Relaxed structures from a DFT study of interstitial H in amorphous In-Zn oxide (In:Zn = 1:5)

They can include metastable forms and reference structures, such as a clean host or a free molecule. Learned potentials proposed many of the starting structures, and made any amorphous part.

A periodic cell (HIn12O78Zn60, charge -1), relaxed in r2SCAN:
151
Lattice="12.2209 0 0 0 12.2209 0 0 0 12.2209" pbc="T T T"
Zn 7.709 1.207 0.148
O 5.231 6.829 0.086
O 5.497 1.732 0.348
In 4.997 11.723 0.253
Zn 6.536 5.451 0.532
Zn 3.35 6.162 0.532
O 2.412 3.611 0.635
O 0.339 10.169 0.615
O 11.957 0.668 0.736
Zn 10.359 1.92 0.741
Zn 3.453 2.045 0.665
O 0.17 5.74 0.654
Zn 10.419 6.042 0.776
O 2.936 8.177 0.846
Zn 1.457 11.831 0.777
Zn 0.348 3.74 0.947
In 10.712 11.159 1.026
O 10.372 8.002 1.136
O 9.194 0.308 1.2
In 5.03 8.622 1.225
O 8.353 5.851 1.263
O 7.143 9.249 1.33
Zn 1.261 8.781 1.484
Zn 8.417 7.822 1.685
O 7.88 2.611 1.905
O 10.733 3.364 1.945
O 5.5 4.62 1.903
O 4.897 10.672 2.11
In 5.859 2.68 2.329
Zn 8.909 4.305 2.415
Zn 2.839 4.107 2.503
O 3.136 6 2.517
Zn 0.353 5.853 2.649
O 3.761 2.354 2.659
O 1.933 11.751 2.717
Zn 8.64 1.03 2.852
O 0.668 7.808 2.983
Zn 6.621 10.272 2.974
O 0.942 4.01 3.066
O 5.596 7.693 3.109
O 10.846 10.488 3.055
Zn 5.019 5.879 3.271
O 10.687 6.034 3.254
In 10.844 8.181 3.392
Zn 3.461 10.779 3.414
O 8.748 8.607 3.577
O 7.561 11.839 3.606
Zn 11.507 2.651 3.696
Zn 0.212 11.476 3.651
Zn 2.474 7.387 3.762
In 2.572 1.322 4
Zn 9.075 10.557 3.952
O 0.493 1.175 4.304
O 9.76 1.683 4.259
O 2.973 9.153 4.347
O 6.203 2.21 4.384
O 8.386 4.531 4.375
Zn 7.032 7.993 4.373
Zn 6.058 0.238 4.757
Zn 8.058 2.702 4.847
Zn 10.263 5.044 4.831
O 4.057 12.214 4.757
Zn 1.232 4.266 5.043
O 6.4 9.806 4.997
O 5.063 5.003 5.053
O 1.815 6.155 5.193
O 2.703 3.005 5.42
Zn 4.718 3.101 5.397
O 11.589 3.726 5.481
Zn 4.637 9.211 5.484
O 0.371 10.86 5.517
O 11.031 8.102 5.595
Zn 6.94 5.17 5.661
O 9.409 10.976 5.822
Zn 1.871 9.787 5.93
O 7.396 7.032 6.005
Zn 0.892 0.463 6.134
In 9.824 0.727 6.12
Zn 3.572 5.814 6.109
Zn 0.416 7.085 6.283
Zn 9.266 7.508 6.478
O 4.288 7.553 6.487
Zn 11.04 9.906 6.463
O 6.345 0.017 6.683
O 8.469 2.15 6.698
O 9.914 5.608 6.779
O 3.545 10.22 6.873
In 7.518 10.482 6.92
H 10.868 5.61 7.028
O 4.755 2.171 7.134
In 4.236 12.172 7.12
O 11.551 1.033 7.152
Zn 11.623 2.975 7.323
O 2.289 0.768 7.405
O 7.02 4.218 7.406
Zn 5.989 7.377 7.377
O 1.327 8.438 7.389
Zn 8.915 3.978 7.538
Zn 6.657 2.075 7.567
O 9.03 9.039 7.627
In 2.866 2.821 7.822
O 2.975 5.058 7.827
Zn 3.246 8.53 7.865
Zn 0.986 5.296 7.977
O 6.192 9.238 8.034
O 11.629 10.439 8.256
O 0.929 3.379 8.428
Zn 0.13 0.003 8.653
O 8.253 11.519 8.722
O 10.18 3.258 8.768
O 5.506 6.343 8.994
O 8.267 6.46 9.034
Zn 7.852 8.39 9.012
Zn 0.299 8.83 9.024
Zn 6.887 5.045 9.163
Zn 3.621 6.1 9.347
O 4.731 11.83 9.304
O 7.055 1.9 9.501
In 9.938 10.606 9.524
Zn 9.217 1.647 9.624
O 12.123 5.796 9.551
Zn 6.685 12.197 9.629
In 10.167 6.521 9.655
O 3.769 8.213 9.663
Zn 5.188 9.875 9.657
O 10.691 0.4 9.909
O 10.679 8.483 9.906
O 3.645 2.53 10.015
O 1.308 0.037 10.125
Zn 3.123 0.519 10.113
Zn 11.422 3.958 10.112
Zn 5.581 2.681 10.64
Zn 5.65 7.468 10.563
O 6.964 8.882 10.606
O 0.969 8.365 10.82
Zn 2.216 3.632 10.884
Zn 12.193 1.094 11.031
O 6.652 4.356 11.023
O 2.679 5.595 10.958
O 10.059 5.147 11.241
Zn 0.891 6.424 11.174
Zn 2.788 8.929 11.212
O 0.318 3.005 11.297
Zn 8.509 4.09 11.38
O 9.092 2.295 11.504
O 4.5 9.893 11.597
O 9.737 10.259 11.629
O 6.907 11.801 11.602
Zn 11.306 8.797 11.77
Zn 7.812 10.056 11.898
O 3.084 0.302 12.207

A periodic cell (HIn12O78Zn60, charge -1), relaxed in HSE06:
151
Lattice="12.2209 0 0 0 12.2209 0 0 0 12.2209" pbc="T T T"
O 5.242 6.842 0.084
Zn 7.713 1.204 0.164
In 4.991 11.709 0.241
O 5.488 1.722 0.36
Zn 6.521 5.447 0.534
Zn 3.367 6.182 0.532
O 2.404 3.576 0.628
O 0.33 10.168 0.617
O 11.952 0.657 0.726
Zn 3.458 2.023 0.672
O 0.177 5.744 0.667
Zn 10.36 1.915 0.75
Zn 10.426 6.043 0.795
O 2.947 8.194 0.843
Zn 1.452 11.83 0.79
Zn 0.35 3.748 0.951
In 10.716 11.159 1.033
O 10.367 8.004 1.137
O 9.207 0.304 1.205
In 5.04 8.623 1.221
O 8.348 5.828 1.262
O 7.146 9.239 1.32
Zn 1.258 8.772 1.467
Zn 8.42 7.812 1.689
O 7.856 2.582 1.913
O 5.504 4.607 1.91
O 10.725 3.358 1.955
O 4.9 10.668 2.093
In 5.846 2.676 2.333
Zn 8.885 4.28 2.416
Zn 2.827 4.108 2.481
O 3.143 6.002 2.504
O 3.758 2.353 2.663
Zn 0.353 5.861 2.658
O 1.935 11.758 2.72
Zn 8.628 1.005 2.853
O 0.662 7.821 2.973
Zn 6.617 10.258 2.966
O 0.942 4.015 3.064
O 5.615 7.684 3.086
O 10.847 10.497 3.053
O 10.687 6.048 3.248
Zn 5.014 5.877 3.269
In 10.845 8.183 3.392
Zn 3.469 10.792 3.406
O 8.75 8.607 3.572
O 7.558 11.815 3.605
Zn 11.513 2.641 3.699
Zn 0.221 11.473 3.668
Zn 2.467 7.399 3.758
In 2.58 1.331 4.004
Zn 9.082 10.546 3.974
O 0.517 1.175 4.306
O 9.752 1.664 4.254
O 2.98 9.169 4.342
O 6.202 2.201 4.376
O 8.383 4.513 4.372
Zn 7.03 7.996 4.377
O 4.055 0.004 4.75
Zn 6.063 0.231 4.766
Zn 8.057 2.688 4.847
Zn 10.266 5.037 4.813
Zn 1.224 4.28 5.045
O 6.396 9.799 4.995
O 5.062 5.003 5.054
O 1.829 6.164 5.165
O 2.703 3.006 5.41
Zn 4.716 3.102 5.394
O 11.579 3.705 5.467
Zn 4.629 9.221 5.5
O 0.371 10.871 5.533
O 11.023 8.12 5.571
Zn 6.937 5.162 5.663
O 9.401 11.003 5.835
Zn 1.871 9.787 5.927
O 7.382 7.021 5.998
Zn 0.895 0.471 6.143
In 9.836 0.739 6.111
Zn 3.554 5.814 6.114
Zn 0.396 7.06 6.312
Zn 9.262 7.5 6.458
O 4.277 7.554 6.489
Zn 11.027 9.903 6.472
O 6.34 0 6.688
O 8.476 2.141 6.696
O 9.904 5.601 6.739
O 3.547 10.237 6.877
In 7.518 10.478 6.927
H 10.853 5.618 6.997
O 11.548 1.041 7.147
O 4.761 2.174 7.134
In 4.242 12.179 7.121
Zn 11.642 2.983 7.33
O 2.316 0.785 7.388
O 7.035 4.215 7.413
Zn 5.976 7.38 7.372
O 1.316 8.466 7.384
Zn 8.932 3.983 7.512
Zn 6.662 2.097 7.577
O 9.023 9.033 7.591
In 2.875 2.827 7.816
O 2.988 5.039 7.836
Zn 3.228 8.536 7.854
Zn 0.958 5.285 7.966
O 6.2 9.231 8.024
O 11.6 10.44 8.274
O 0.949 3.365 8.439
Zn 0.097 0.004 8.658
O 8.232 11.461 8.747
O 10.182 3.276 8.768
O 5.518 6.351 9.002
O 8.308 6.46 9.026
Zn 7.872 8.388 8.998
Zn 0.287 8.828 9.024
Zn 6.906 5.069 9.162
Zn 3.635 6.081 9.347
O 4.732 11.829 9.302
O 7.06 1.895 9.507
In 9.935 10.625 9.545
Zn 9.223 1.687 9.641
O 12.129 5.785 9.595
O 3.773 8.217 9.649
Zn 5.186 9.876 9.636
Zn 6.688 12.201 9.639
In 10.193 6.521 9.663
O 10.675 0.412 9.909
O 10.659 8.486 9.911
O 3.649 2.531 10.021
O 1.303 0.054 10.104
Zn 3.119 0.529 10.105
Zn 11.416 3.969 10.127
Zn 5.653 7.49 10.562
O 6.979 8.887 10.586
Zn 5.586 2.685 10.652
O 0.963 8.367 10.826
Zn 2.209 3.634 10.884
Zn 12.199 1.095 11.029
O 6.663 4.359 11.021
O 2.693 5.597 10.969
Zn 0.903 6.423 11.184
Zn 2.799 8.911 11.202
O 0.3 3.004 11.307
O 10.053 5.171 11.252
Zn 8.517 4.106 11.411
O 9.086 2.307 11.522
O 4.52 9.881 11.592
O 9.74 10.274 11.637
O 6.897 11.807 11.618
Zn 11.293 8.81 11.768
Zn 7.805 10.057 11.891
O 3.087 0.281 12.201

A periodic cell (HIn12O78Zn60, charge -1), relaxed in r2SCAN:
151
Lattice="12.2209 0 0 0 12.2209 0 0 0 12.2209" pbc="T T T"
O 3.104 0.326 0.034
Zn 7.678 1.188 0.059
O 5.224 6.862 0.11
In 5.01 11.731 0.321
O 5.592 1.724 0.428
Zn 6.574 5.48 0.497
Zn 10.384 6.09 0.495
O 0.123 5.742 0.622
Zn 3.397 6.115 0.598
O 0.294 10.201 0.565
O 11.916 0.694 0.744
Zn 3.502 2.05 0.741
O 2.329 3.538 0.731
Zn 10.286 1.97 0.791
Zn 1.436 11.848 0.767
Zn 0.311 3.732 0.894
In 10.671 11.186 0.97
O 10.392 7.979 1.126
O 2.87 8.134 1.061
O 9.132 0.33 1.173
O 8.409 5.884 1.22
In 5.04 8.652 1.252
O 7.155 9.259 1.328
Zn 1.041 8.691 1.363
Zn 8.412 7.829 1.659
O 5.497 4.645 1.84
O 10.824 3.389 1.949
O 8.003 2.78 2.13
O 4.947 10.707 2.183
In 5.945 2.743 2.361
Zn 2.771 4.059 2.595
Zn 9.072 4.507 2.568
Zn 0.21 5.787 2.65
O 3.154 5.937 2.602
O 3.821 2.372 2.699
O 1.939 11.752 2.706
Zn 8.626 1.051 2.851
O 0.639 7.73 2.992
Zn 6.663 10.265 3.007
O 10.841 10.485 3
O 5.559 7.671 3.115
O 0.928 4.076 3.222
Zn 5.057 5.83 3.286
Zn 2.652 7.648 3.262
O 10.614 5.989 3.424
In 10.795 8.151 3.364
Zn 3.476 10.789 3.426
O 8.719 8.62 3.555
Zn 0.195 11.492 3.619
O 7.592 11.839 3.628
Zn 11.479 2.658 3.732
In 2.592 1.285 3.978
Zn 9.115 10.579 3.954
O 0.503 1.183 4.288
O 9.783 1.634 4.272
O 2.97 9.16 4.338
O 6.23 2.205 4.406
Zn 7.014 7.975 4.374
O 8.438 4.606 4.54
Zn 6.078 0.245 4.772
Zn 8.105 2.738 4.796
O 4.065 12.188 4.778
O 5.062 4.944 5.04
O 6.373 9.772 4.986
Zn 1.178 4.085 5.18
Zn 10.295 5.155 5.159
O 2.719 2.897 5.413
Zn 4.724 3.041 5.439
O 11.497 3.657 5.544
Zn 4.623 9.16 5.532
O 0.362 10.868 5.48
O 10.947 8.163 5.55
Zn 6.914 5.159 5.727
O 9.428 10.98 5.829
Zn 1.88 9.839 5.94
O 1.502 5.81 6.021
O 7.324 7.042 6.029
Zn 0.856 0.48 6.117
Zn 0.326 7.267 6.066
In 9.784 0.745 6.169
Zn 3.593 5.69 6.172
O 4.186 7.48 6.469
Zn 9.205 7.468 6.517
Zn 11.059 9.945 6.476
O 8.455 2.204 6.69
O 6.364 12.17 6.675
O 3.529 10.131 6.915
In 7.534 10.441 6.889
O 4.785 2.03 7.13
O 10.007 5.747 7.068
In 4.248 12.087 7.105
O 11.539 1.006 7.185
O 1.171 8.507 7.306
O 2.261 0.659 7.419
Zn 11.592 2.963 7.372
Zn 5.894 7.385 7.389
Zn 8.943 4.069 7.513
O 7.013 4.234 7.477
Zn 6.672 2.116 7.585
O 9.021 9.022 7.661
In 2.885 2.661 7.845
O 3.411 4.667 7.808
Zn 3.087 8.346 7.904
Zn 1.363 5.345 8.026
O 6.181 9.231 7.966
O 0.969 3.436 8.32
O 11.637 10.44 8.283
H 2.232 6.756 8.632
O 8.262 11.519 8.691
Zn 0.152 12.209 8.682
O 10.154 3.239 8.778
O 5.4 6.414 9.042
Zn 7.775 8.396 9.039
Zn 0.289 8.789 9.044
Zn 6.805 5.126 9.18
In 10.193 6.438 9.236
O 8.168 6.521 9.216
Zn 3.565 5.941 9.319
O 4.721 11.848 9.307
O 12.193 5.807 9.406
O 7.065 1.882 9.523
In 9.919 10.567 9.487
Zn 9.223 1.654 9.646
Zn 5.14 9.936 9.579
Zn 6.687 12.18 9.587
O 3.782 8.511 9.69
O 10.681 8.389 9.841
O 10.667 0.378 9.945
Zn 11.5 4 10.004
O 3.672 2.48 10.102
O 1.304 0.067 10.178
Zn 3.134 0.487 10.176
Zn 5.602 2.689 10.639
Zn 5.475 7.578 10.575
O 6.813 9.001 10.564
O 0.963 8.332 10.887
Zn 12.149 1.122 11.041
Zn 2.264 3.585 10.963
O 6.648 4.358 11.025
O 10.082 5.185 11.021
O 2.718 5.54 11.055
Zn 0.902 6.364 11.091
O 0.341 3.027 11.228
Zn 8.538 4.144 11.248
Zn 2.762 8.956 11.293
O 9.05 2.337 11.534
O 9.702 10.21 11.597
O 6.868 11.786 11.566
Zn 11.219 8.754 11.693
O 4.419 9.894 11.789
Zn 7.766 10.052 11.868

A periodic cell (HIn12O78Zn60, charge -1), relaxed in HSE06:
151
Lattice="12.2209 0 0 0 12.2209 0 0 0 12.2209" pbc="T T T"
O 3.102 0.294 0.027
Zn 7.687 1.237 0.149
O 5.23 6.874 0.103
In 5.005 11.72 0.316
O 5.54 1.742 0.419
Zn 6.555 5.474 0.491
Zn 10.38 6.085 0.503
O 0.116 5.74 0.618
Zn 3.403 6.142 0.594
O 0.288 10.193 0.568
O 11.927 0.68 0.731
Zn 3.489 2.022 0.744
O 2.307 3.498 0.727
Zn 10.308 1.943 0.79
Zn 1.438 11.832 0.788
Zn 0.3 3.738 0.891
In 10.687 11.174 0.983
O 10.391 7.975 1.125
O 2.876 8.139 1.064
O 9.171 0.314 1.193
O 8.409 5.853 1.217
Zn 1.02 8.646 1.311
In 5.053 8.652 1.252
O 7.162 9.242 1.321
Zn 8.424 7.815 1.669
O 5.517 4.642 1.859
O 7.942 2.689 2.029
O 10.795 3.382 1.954
O 4.954 10.712 2.176
In 5.907 2.736 2.359
Zn 9.026 4.439 2.534
Zn 2.751 4.061 2.57
O 3.153 5.937 2.594
O 3.802 2.371 2.703
Zn 0.196 5.793 2.65
O 1.943 11.76 2.72
Zn 8.616 1.025 2.858
O 0.636 7.737 2.973
Zn 6.661 10.251 2.999
O 10.851 10.481 3.008
O 5.57 7.672 3.101
O 0.915 4.079 3.215
Zn 2.641 7.67 3.235
Zn 5.044 5.837 3.285
O 10.623 6.017 3.437
In 10.803 8.154 3.372
Zn 3.485 10.794 3.423
O 8.73 8.616 3.555
Zn 0.209 11.48 3.644
O 7.594 11.814 3.629
Zn 11.482 2.658 3.736
In 2.593 1.286 3.985
Zn 9.124 10.565 3.972
O 0.514 1.184 4.294
O 9.763 1.643 4.267
O 2.978 9.166 4.34
O 6.23 2.198 4.387
Zn 7.018 7.979 4.377
O 8.429 4.57 4.496
Zn 6.08 0.234 4.771
Zn 8.091 2.72 4.829
O 4.062 12.199 4.774
O 5.058 4.943 5.039
O 6.378 9.765 4.985
Zn 10.285 5.14 5.136
Zn 1.173 4.088 5.174
O 2.717 2.9 5.401
Zn 4.719 3.038 5.429
O 11.491 3.651 5.545
O 10.96 8.174 5.545
Zn 4.623 9.167 5.545
O 0.371 10.874 5.506
Zn 6.915 5.147 5.712
O 9.428 11.01 5.839
O 1.496 5.809 6.025
O 7.322 7.021 6.013
Zn 1.894 9.845 5.952
Zn 0.865 0.488 6.127
Zn 0.334 7.281 6.083
In 9.804 0.761 6.151
Zn 3.592 5.69 6.182
O 4.187 7.479 6.474
Zn 9.199 7.463 6.512
Zn 11.045 9.946 6.489
O 8.467 2.19 6.702
O 6.362 12.158 6.67
O 3.544 10.15 6.923
In 7.539 10.45 6.896
O 10.01 5.749 7.049
O 4.796 2.036 7.123
In 4.261 12.1 7.103
O 11.539 1.013 7.177
O 1.176 8.517 7.324
O 2.294 0.677 7.403
Zn 11.606 2.968 7.384
Zn 5.898 7.374 7.384
Zn 8.952 4.08 7.511
O 7.027 4.238 7.474
Zn 6.677 2.132 7.605
O 9.022 9.029 7.626
In 2.902 2.664 7.844
O 3.422 4.661 7.813
Zn 3.092 8.344 7.903
O 6.194 9.219 7.94
Zn 1.369 5.336 8.023
O 0.992 3.43 8.315
O 11.618 10.438 8.302
H 2.229 6.752 8.664
O 8.235 11.469 8.726
Zn 0.124 12.209 8.683
O 10.158 3.252 8.775
Zn 7.792 8.418 9.028
O 5.404 6.43 9.057
Zn 0.282 8.794 9.059
Zn 6.809 5.148 9.178
In 10.191 6.447 9.231
O 8.179 6.537 9.176
Zn 3.582 5.92 9.331
O 4.736 11.853 9.309
O 12.177 5.809 9.393
O 7.071 1.887 9.532
Zn 5.144 9.941 9.515
In 9.92 10.597 9.507
Zn 6.701 12.193 9.64
Zn 9.226 1.68 9.661
O 3.786 8.534 9.686
O 10.669 8.388 9.837
O 10.661 0.39 9.935
Zn 11.478 4.02 10.02
O 3.665 2.481 10.097
O 1.304 0.078 10.15
Zn 3.135 0.49 10.17
O 6.821 9.039 10.541
Zn 5.48 7.622 10.576
Zn 5.603 2.683 10.666
O 0.962 8.329 10.908
Zn 12.164 1.117 11.036
Zn 2.251 3.578 10.965
O 6.659 4.361 11.018
O 10.066 5.212 11.011
O 2.715 5.532 11.065
Zn 0.904 6.361 11.072
O 0.317 3.032 11.227
Zn 8.546 4.141 11.271
Zn 2.776 8.957 11.291
O 9.068 2.341 11.542
O 9.706 10.226 11.601
O 6.875 11.829 11.625
Zn 11.185 8.762 11.687
O 4.436 9.879 11.809
Zn 7.756 10.075 11.872

A periodic cell (HIn12O78Zn60, charge -1), relaxed in r2SCAN:
151
Lattice="12.2209 0 0 0 12.2209 0 0 0 12.2209" pbc="T T T"
O 3.093 0.519 0.05
O 5.224 6.892 0.021
Zn 7.717 1.164 0.162
Zn 3.536 5.908 0.345
In 4.939 11.694 0.286
O 5.52 1.786 0.396
Zn 10.367 6.099 0.522
O 2.821 4.056 0.629
Zn 6.574 5.572 0.576
O 0.132 5.748 0.572
O 0.527 10.079 0.581
O 12.024 0.506 0.715
Zn 10.431 1.75 0.707
Zn 3.513 2.255 0.7
Zn 1.609 11.725 0.849
In 10.788 10.972 0.878
Zn 0.246 3.766 1.011
O 10.362 8.07 1.124
O 9.241 0.147 1.167
O 8.416 5.874 1.234
O 7.079 9.192 1.153
Zn 1.298 8.532 1.267
In 4.893 8.59 1.298
O 2.954 7.551 1.425
Zn 8.386 7.84 1.611
O 7.92 2.594 1.845
O 5.431 4.756 1.943
O 10.729 3.18 1.989
O 5.012 10.693 2.17
In 5.895 2.789 2.307
Zn 9.011 4.338 2.401
Zn 2.922 4.296 2.628
Zn 0.247 5.878 2.604
O 3.75 2.467 2.673
O 2.043 11.759 2.748
Zn 8.65 0.984 2.797
O 0.986 4.1 2.926
Zn 6.764 10.149 2.887
O 0.648 7.769 2.966
O 10.903 10.487 2.963
O 5.718 7.62 3.088
O 10.629 6.008 3.271
In 10.793 8.188 3.326
O 8.694 8.729 3.421
Zn 5.154 5.856 3.531
Zn 2.582 7.53 3.458
Zn 3.591 10.819 3.463
O 7.56 11.781 3.535
Zn 0.267 11.442 3.551
Zn 11.24 2.405 3.786
In 2.572 1.332 3.938
O 3.152 5.766 3.884
Zn 9.184 10.677 3.898
O 0.482 1.155 4.204
O 6.186 2.169 4.307
O 8.398 4.515 4.338
O 3.053 9.173 4.301
O 9.569 1.475 4.42
Zn 7.176 7.919 4.376
Zn 6.113 0.215 4.707
O 4.078 0.056 4.776
Zn 8.02 2.698 4.815
Zn 1.105 4.122 4.946
Zn 10.277 5.027 4.874
O 6.391 9.692 4.904
O 5.323 4.904 5.233
O 2.67 2.94 5.39
Zn 4.728 3.074 5.357
O 11.484 3.549 5.396
O 0.443 10.841 5.418
O 10.839 8.277 5.459
Zn 4.669 9.064 5.468
Zn 7.158 5.203 5.789
O 9.353 10.921 5.822
Zn 3.391 5.709 5.904
Zn 1.96 9.81 5.876
Zn 0.678 0.488 6.044
O 1.155 5.718 6.076
O 7.56 7.127 6.101
Zn 0.092 7.281 6.247
Zn 11.103 10.03 6.331
O 4.236 7.389 6.45
In 9.375 0.664 6.511
O 6.415 12.08 6.618
O 8.216 2.336 6.731
O 9.824 5.439 6.741
In 7.456 10.279 6.692
O 3.649 10.178 6.836
Zn 9.377 7.592 6.936
In 4.261 12.152 7.023
O 11.348 0.868 7.119
O 4.707 2.08 7.085
Zn 11.55 2.814 7.229
O 1.419 8.416 7.185
H 10.61 5.703 7.256
Zn 5.967 7.221 7.307
O 2.115 0.603 7.425
Zn 6.484 2.513 7.74
In 2.778 2.685 7.713
Zn 8.884 3.976 7.725
O 7.017 4.474 7.664
O 3.119 4.818 7.693
Zn 3.248 8.406 7.811
O 6.178 9.118 7.846
O 11.107 7.348 7.948
Zn 1.09 5.183 7.967
O 8.93 9.359 8.038
O 11.707 10.343 8.192
O 0.869 3.23 8.311
Zn 0.497 12.018 8.601
O 8.617 0.012 8.682
Zn 0.243 8.6 8.749
O 10.255 3.152 8.758
O 5.465 6.557 9.116
O 8.389 6.643 9.12
Zn 3.808 5.697 9.182
Zn 7.64 8.407 9.171
Zn 5.137 10.055 9.227
O 4.815 11.953 9.217
In 9.998 10.762 9.332
Zn 6.967 5.354 9.425
Zn 6.778 0.205 9.543
Zn 9.636 1.497 9.622
O 6.806 2.112 9.589
O 0.09 5.565 9.578
O 3.64 8.798 9.617
In 10.352 6.689 9.848
O 11.178 0.296 9.916
O 3.567 2.559 10.03
Zn 11.528 3.843 10.126
Zn 3.256 0.58 10.168
O 1.659 11.71 10.215
O 6.549 9.216 10.501
Zn 5.1 7.848 10.592
O 0.808 8.431 10.633
O 2.73 5.656 10.739
Zn 5.486 2.79 10.781
Zn 2.319 9.774 10.808
Zn 2.222 3.725 10.913
Zn 0.354 0.901 11.094
O 6.674 4.429 11.147
O 10.07 4.913 11.145
Zn 0.957 6.482 11.081
Zn 8.501 3.867 11.258
O 9.173 2.092 11.435
O 0.492 2.891 11.414
O 9.742 10.135 11.366
Zn 11.082 8.549 11.529
O 6.829 11.847 11.537
Zn 7.737 10.093 11.781
O 3.89 9.92 12.058

A periodic cell (HIn12O78Zn60, charge -1), relaxed in HSE06:
151
Lattice="12.2209 0 0 0 12.2209 0 0 0 12.2209" pbc="T T T"
O 5.221 6.895 0.021
O 3.118 0.511 0.058
Zn 7.714 1.157 0.177
Zn 3.519 5.93 0.325
In 4.935 11.675 0.296
O 5.536 1.793 0.412
Zn 10.357 6.108 0.502
O 2.86 4.061 0.625
Zn 6.569 5.565 0.569
O 0.118 5.751 0.564
O 0.531 10.098 0.59
O 12.021 0.512 0.707
Zn 10.417 1.744 0.716
Zn 3.541 2.253 0.706
In 10.802 10.978 0.881
Zn 1.609 11.744 0.856
Zn 0.223 3.774 1.013
O 10.362 8.076 1.134
O 9.251 0.137 1.173
O 8.42 5.864 1.233
O 7.078 9.179 1.154
Zn 1.281 8.539 1.272
In 4.897 8.581 1.296
O 2.952 7.568 1.417
Zn 8.395 7.836 1.619
O 7.916 2.575 1.864
O 10.723 3.174 1.995
O 5.469 4.745 1.959
O 5.006 10.68 2.166
In 5.899 2.786 2.315
Zn 8.994 4.329 2.407
Zn 2.915 4.288 2.623
Zn 0.23 5.888 2.592
O 3.754 2.463 2.68
Zn 8.641 0.962 2.802
O 2.045 11.77 2.753
O 0.984 4.115 2.917
Zn 6.753 10.13 2.89
O 0.644 7.776 2.966
O 10.904 10.491 2.958
O 5.718 7.627 3.088
O 10.633 6.025 3.292
In 10.794 8.188 3.329
Zn 2.583 7.534 3.445
O 8.699 8.723 3.427
Zn 5.153 5.856 3.525
Zn 3.586 10.824 3.46
O 7.557 11.759 3.534
Zn 0.271 11.441 3.563
Zn 11.24 2.392 3.796
In 2.58 1.331 3.938
O 3.158 5.769 3.873
Zn 9.185 10.66 3.907
O 0.502 1.157 4.209
O 6.191 2.161 4.301
O 8.404 4.499 4.347
O 3.052 9.176 4.299
O 9.57 1.455 4.42
Zn 7.179 7.922 4.384
Zn 6.112 0.209 4.706
O 4.072 0.06 4.776
Zn 8.027 2.683 4.815
Zn 1.101 4.124 4.938
Zn 10.279 5.023 4.88
O 6.394 9.686 4.917
O 5.326 4.905 5.234
O 2.674 2.938 5.379
Zn 4.736 3.073 5.352
O 11.486 3.541 5.395
O 0.442 10.841 5.425
O 10.841 8.286 5.453
Zn 4.661 9.071 5.472
Zn 7.16 5.198 5.796
O 9.342 10.929 5.83
Zn 3.397 5.715 5.899
Zn 1.958 9.804 5.872
Zn 0.682 0.482 6.048
O 1.153 5.721 6.066
O 7.549 7.12 6.104
Zn 0.091 7.287 6.252
Zn 11.099 10.03 6.338
In 9.388 0.661 6.504
O 4.228 7.398 6.454
O 6.402 12.07 6.615
O 8.225 2.314 6.729
O 9.831 5.434 6.743
In 7.451 10.288 6.695
O 3.646 10.194 6.832
Zn 9.364 7.594 6.941
In 4.262 12.156 7.022
O 11.346 0.861 7.112
O 4.706 2.078 7.084
Zn 11.555 2.804 7.235
O 1.41 8.425 7.193
H 10.592 5.743 7.265
Zn 5.955 7.237 7.309
O 2.127 0.607 7.42
Zn 6.491 2.505 7.746
In 2.78 2.685 7.679
Zn 8.902 3.962 7.707
O 7.034 4.456 7.666
O 3.123 4.809 7.686
Zn 3.241 8.429 7.805
O 6.186 9.127 7.845
O 11.097 7.336 7.937
Zn 1.094 5.167 7.953
O 8.929 9.378 8.033
O 11.694 10.341 8.205
O 0.889 3.219 8.288
Zn 0.498 12.007 8.614
O 8.614 0.003 8.691
O 10.258 3.139 8.76
Zn 0.225 8.593 8.755
O 5.457 6.555 9.114
O 8.393 6.654 9.1
Zn 3.812 5.673 9.182
Zn 7.649 8.42 9.164
Zn 5.137 10.053 9.227
O 4.818 11.95 9.209
In 9.995 10.771 9.335
Zn 6.97 5.368 9.406
Zn 6.775 0.205 9.562
Zn 9.631 1.492 9.625
O 6.804 2.105 9.594
O 0.081 5.564 9.554
O 3.646 8.801 9.613
In 10.344 6.698 9.84
O 11.175 0.296 9.911
O 3.579 2.566 10.051
Zn 11.517 3.859 10.127
Zn 3.268 0.589 10.167
O 1.664 11.734 10.222
O 6.559 9.219 10.496
Zn 5.112 7.852 10.588
O 0.81 8.438 10.638
O 2.717 5.659 10.728
Zn 5.498 2.796 10.79
Zn 2.328 9.769 10.807
Zn 2.226 3.726 10.925
Zn 0.344 0.912 11.089
O 6.687 4.438 11.133
O 10.057 4.924 11.123
Zn 0.939 6.485 11.054
Zn 8.506 3.858 11.258
O 9.163 2.084 11.441
O 0.486 2.905 11.414
O 9.745 10.162 11.369
Zn 11.04 8.549 11.518
O 6.81 11.843 11.559
Zn 7.731 10.094 11.79
O 3.911 9.907 12.055
